Relaxed crystal structures

HfZrAu2Ga2 (P-6m2), relaxed in r2SCAN:
{"group": "P-6m2", "cell": {"a": 4.322, "c": 6.804}, "sites": [["Hf", "1a", 0, 0, 0], ["Zr", "1b", 0, 0, 0.5], ["Au", "2h", "1/3", "2/3", 0.2083], ["Ga", "2i", "2/3", "1/3", 0.29]]}

HfAuGa (P-6m2), relaxed in r2SCAN:
{"group": "P-6m2", "cell": {"a": 4.323, "c": 6.717}, "sites": [["Hf", "1a", 0, 0, 0], ["Hf", "1b", 0, 0, 0.5], ["Au", "2h", "1/3", "2/3", 0.2113], ["Ga", "2i", "2/3", "1/3", 0.2921]]}

HfCo2Si2 (I4/mmm), relaxed in r2SCAN:
{"group": "I4/mmm", "cell": {"a": 3.7, "c": 9.545}, "sites": [["Hf", "2a", 0, 0, 0], ["Co", "4d", 0, 0.5, 0.25], ["Si", "4e", 0, 0, 0.3782]]}

HfCo3BeB (P-6m2), relaxed in r2SCAN:
{"group": "P-6m2", "cell": {"a": 4.886, "c": 3.054}, "sites": [["Hf", "1a", 0, 0, 0], ["B", "1c", "1/3", "2/3", 0], ["Be", "1e", "2/3", "1/3", 0], ["Co", "3k", 0.4958, 0.5042, 0.5]]}

Hf2ReIr (P4/mmm), relaxed in r2SCAN:
{"group": "P4/mmm", "cell": {"a": 3.272, "c": 6.472}, "sites": [["Re", "1a", 0, 0, 0], ["Ir", "1b", 0, 0, 0.5], ["Hf", "2h", 0.5, 0.5, 0.2453]]}

HfTa2Os2 (I4/mmm), relaxed in r2SCAN:
{"group": "I4/mmm", "cell": {"a": 3.188, "c": 16.542}, "sites": [["Hf", "2a", 0, 0, 0], ["Os", "4e", 0, 0, 0.3983], ["Ta", "4e", 0, 0, 0.1964]]}

MgHf2OsIr2 (P4/mmm), relaxed in r2SCAN:
{"group": "P4/mmm", "cell": {"a": 3.235, "c": 9.441}, "sites": [["Os", "1a", 0, 0, 0], ["Hf", "2h", 0.5, 0.5, 0.1741], ["Ir", "2g", 0, 0, 0.3351], ["Mg", "1d", 0.5, 0.5, 0.5]]}

MgHfIr2 (P4/mmm), relaxed in r2SCAN:
{"group": "P4/mmm", "cell": {"a": 3.219, "c": 6.212}, "sites": [["Hf", "1a", 0, 0, 0], ["Mg", "1b", 0, 0, 0.5], ["Ir", "2h", 0.5, 0.5, 0.2509]]}

Hf2WRe2Os (P4/mmm), relaxed in r2SCAN:
{"group": "P4/mmm", "cell": {"a": 3.197, "c": 9.716}, "sites": [["Os", "1a", 0, 0, 0], ["Hf", "2h", 0.5, 0.5, 0.168], ["Re", "2g", 0, 0, 0.3434], ["W", "1d", 0.5, 0.5, 0.5]]}

Hf2WTc2Os (P4/mmm), relaxed in r2SCAN:
{"group": "P4/mmm", "cell": {"a": 3.19, "c": 9.673}, "sites": [["Os", "1a", 0, 0, 0], ["Hf", "2h", 0.5, 0.5, 0.1692], ["Tc", "2g", 0, 0, 0.3439], ["W", "1d", 0.5, 0.5, 0.5]]}

Hf2TaTc2Ir (P4/mmm), relaxed in PBEsol:
{"group": "P4/mmm", "cell": {"a": 3.212, "c": 9.566}, "sites": [["Ir", "1a", 0, 0, 0], ["Hf", "2h", 0.5, 0.5, 0.1713], ["Tc", "2g", 0, 0, 0.3379], ["Ta", "1d", 0.5, 0.5, 0.5]]}

MgHf2RuRh2 (P4/mmm), relaxed in PBEsol:
{"group": "P4/mmm", "cell": {"a": 3.206, "c": 9.402}, "sites": [["Ru", "1a", 0, 0, 0], ["Hf", "2h", 0.5, 0.5, 0.173], ["Rh", "2g", 0, 0, 0.3316], ["Mg", "1d", 0.5, 0.5, 0.5]]}

HfCo2Ge2 (I4/mmm), relaxed in r2SCAN:
{"group": "I4/mmm", "cell": {"a": 3.774, "c": 9.944}, "sites": [["Hf", "2a", 0, 0, 0], ["Co", "4d", 0, 0.5, 0.25], ["Ge", "4e", 0, 0, 0.3789]]}
